Relaxed surfaces of KNaZnP2O7 (P21/c)

Miller indices refer to the conventional cell with roughly a = 7.5 Å, b = 7.4 Å, c = 14.8 Å, beta = 120.5°. A slab's termination, or an adsorbate's site, needn't be the most stable one. Unless it was free, the lattice is the bulk crystal's, which may come from another functional.

A (11-2) slab (20 K, 20 Na, 140 O, 40 P and 20 Zn atoms), relaxed in r2SCAN:
240
Lattice="10.4012 0 0 -4.985 13.5824 0 0 0 39.4164" pbc="T T F"
O 4.59 1.753 7.849
K 8.931 1.231 8.313
O 1.801 4.281 8.306
O 6.534 9.115 8.267
Na 2.476 2.091 8.73
Na -1.547 5.66 8.822
K 0.996 8.072 8.776
O 3.409 12.258 8.842
O -1.709 7.879 8.932
P 5.261 1.875 9.166
O 5.976 3.352 9.206
P -2.781 8.844 9.312
Zn 4.979 8.842 9.329
O 6.508 0.95 9.352
O 3.758 7.39 9.395
O -2.108 10.281 9.588
Zn 1.412 12.687 9.615
O 1.084 0.48 9.714
P 1.488 4.685 9.706
O 8.428 3.451 9.751
O -0.316 11.944 9.795
O 0.421 5.749 9.871
O 6.992 5.413 10.089
O 3.977 10.185 10.249
P 3.753 11.696 10.211
P 7.029 3.888 10.27
O 4.331 1.779 10.36
O 2.865 5.278 10.413
P -0.891 10.729 10.539
O 1.249 3.451 10.608
O 6.833 8.489 10.622
P 3.364 6.752 10.742
O 0.075 9.596 10.725
O 5.104 12.278 10.829
P 0.315 0.202 10.966
Zn -0.579 3.084 11.087
O 2.584 12.049 11.139
O 9.52 1.129 11.199
Na -1.658 13.565 11.252
Zn 6.469 6.702 11.389
O 2.289 7.53 11.457
O 6.697 3.403 11.65
O 4.567 6.552 11.673
Na 2.123 9.772 11.705
O -1.556 11.21 11.839
O 1.197 0.069 12.214
K -0.344 7.14 12.178
K 3.661 3.393 12.413
K 6.935 0.775 12.572
O -0.861 4.092 12.707
K 6.112 10.382 13.032
O 7.442 6.594 13.06
O 4.158 0.656 13.345
O 1.188 10.985 13.432
Na 3.643 7.65 13.553
Zn -0.711 10.914 13.578
Na 7.447 4.036 13.682
O 3.43 9.94 13.719
Zn 0.948 1 13.908
O 1.091 2.933 13.864
P -0.029 3.961 13.987
O 0.722 5.397 14.052
O -1.397 9.192 14.15
P 2.397 10.836 14.347
P 6.775 6.864 14.419
O 5.736 7.943 14.401
O 2.987 12.342 14.441
O 9.611 0.573 14.648
O 3.18 5.409 14.569
P 3.749 0.165 14.701
O 6.496 2.279 14.777
O 1.784 7.422 14.93
O -1.203 12.227 14.894
O 6.332 5.522 15.004
P 1.832 5.902 15.116
O 2.379 0.656 15.191
O -0.921 3.821 15.186
P 4.239 12.843 15.34
O -2.418 7.295 15.411
O 5.303 11.786 15.357
P -1.796 8.786 15.57
O 4.815 0.669 15.817
Zn 4.643 5.045 15.811
O 2.01 10.476 15.783
P 5.58 2.091 15.952
O 4.479 3.139 16.105
Na 8.52 2.021 16.187
O -2.806 9.677 16.233
Zn 1.302 8.735 16.262
Na -3.02 11.95 16.294
O 1.473 5.398 16.482
O -0.6 8.543 16.497
O 3.639 13.187 16.711
K 4.872 9.291 16.815
O 6.389 1.9 17.243
K 1.766 2.664 17.237
K -1.305 5.449 17.393
O 4.478 6.156 17.387
K 0.993 12.428 17.806
O 2.316 8.497 17.907
O -3.916 13.176 18.073
O -0.994 2.722 18.188
Na -1.484 9.756 18.327
O -1.726 12.026 18.431
Zn 4.598 12.952 18.393
Na 2.367 6.056 18.475
O 6.409 4.974 18.55
P 5.29 6.011 18.68
Zn 6.229 3.056 18.789
O 6.039 7.446 18.774
O 3.992 11.202 18.972
P -2.756 12.93 19.047
O 2.851 0.835 19.208
O 0.624 9.91 19.206
P 1.671 8.837 19.257
O -1.921 7.46 19.353
P 9.026 2.205 19.543
O 4.491 2.636 19.509
O 1.356 4.305 19.547
O 9.071 0.683 19.708
O -3.327 9.469 19.708
O 4.388 5.847 19.87
O 1.253 7.517 19.907
P 7.119 7.947 19.873
O 7.665 2.692 20.063
O 5.12 0.243 20.21
P 4.073 1.315 20.159
O 2.893 9.318 20.208
P 3.515 10.805 20.37
O -3.233 12.533 20.445
O -0.295 2.707 20.643
Zn -0.485 7.096 20.628
P 0.454 4.142 20.737
Na 3.377 4.096 20.942
O -0.665 5.178 20.866
Zn -3.839 10.783 21.024
O 2.485 11.708 20.985
Na 7.228 0.397 21.089
O 6.738 7.431 21.228
O 4.675 10.559 21.343
O 3.428 1.656 21.509
K -0.234 11.307 21.61
O 1.266 3.997 22.03
K 7.05 4.704 22.023
K 3.978 7.489 22.179
O -0.645 8.252 22.173
K 0.872 0.861 22.601
O -2.88 10.548 22.705
O 6.344 1.609 22.919
O 4.271 4.754 22.935
Na 3.779 11.785 23.123
O 8.55 0.476 23.183
Zn 4.442 1.418 23.154
Na -2.776 8.132 23.23
O 1.265 7.013 23.311
P 0.164 8.062 23.464
Zn 1.101 5.107 23.606
O 0.929 9.483 23.6
O -1.251 13.259 23.634
P 7.54 1.366 23.846
O 8.162 2.858 24.006
P -3.48 10.892 24.077
O 5.858 11.949 24.06
O 6.665 6.332 24.231
O 3.365 9.496 24.225
P 3.913 4.25 24.301
O -0.588 4.631 24.413
O 3.96 2.73 24.487
O 1.962 11.508 24.522
O -0.752 7.874 24.639
P 1.995 9.988 24.716
O 2.564 4.744 24.847
O 6.535 9.58 24.768
O 0.009 2.209 25.015
P -1.03 3.289 24.997
O -2.228 11.393 24.975
P -1.638 12.899 25.069
O 7.141 0.961 25.266
O 5.022 4.756 25.365
P 5.773 6.192 25.43
Zn 4.796 9.153 25.509
O 4.653 7.22 25.553
O 2.314 0.212 25.697
Na -1.703 6.116 25.734
Zn 1.47 12.821 25.838
Na 2.101 2.502 25.863
O -0.429 12.75 25.984
O 1.587 9.497 26.071
O 8.703 3.558 26.356
K 5.048 13.352 26.384
O 6.605 6.06 26.71
K -1.19 9.378 26.845
K 2.083 6.76 27.003
K 6.088 3.013 27.239
O 4.548 10.084 27.202
O 2.315 12.525 27.578
Na 3.621 0.381 27.712
O 1.177 3.601 27.743
O -0.953 6.749 27.766
O 3.455 2.623 27.959
Zn -0.725 3.451 28.028
O 6.625 9.023 28.217
Na 2.418 10.17 28.165
Zn 6.323 7.069 28.329
O -1.825 11.685 28.278
P 5.429 9.95 28.451
O 6.057 11.457 28.588
O 5.669 0.557 28.691
P 2.38 3.401 28.674
O 9.312 1.663 28.795
O 4.496 6.702 28.808
P 1.65 13.006 28.878
O 2.879 4.874 29.004
P -1.285 6.264 29.146
O 1.413 8.373 29.057
P -2.994 12.039 29.205
O -3.218 13.55 29.167
O -1.248 4.739 29.327
O 5.324 4.403 29.545
O 1.075 11.791 29.621
P 4.256 5.468 29.71
O 7.718 6.702 29.665
O 4.66 9.673 29.703
Zn -0.653 11.048 29.801
O 2.868 13.454 29.828
O 1.986 2.763 30.021
Zn 0.765 1.311 30.087
P 8.525 1.308 30.104
O -0.764 9.202 30.065
O -0.231 6.8 30.21
P 0.483 8.277 30.25
O 7.453 2.274 30.484
K 4.748 2.08 30.641
Na 7.291 4.492 30.594
O -2.65 11.476 30.575
Na 3.268 8.061 30.686
O 9.611 1.037 31.149
O 3.943 5.871 31.111
K -3.187 8.921 31.104
O 1.154 8.399 31.568
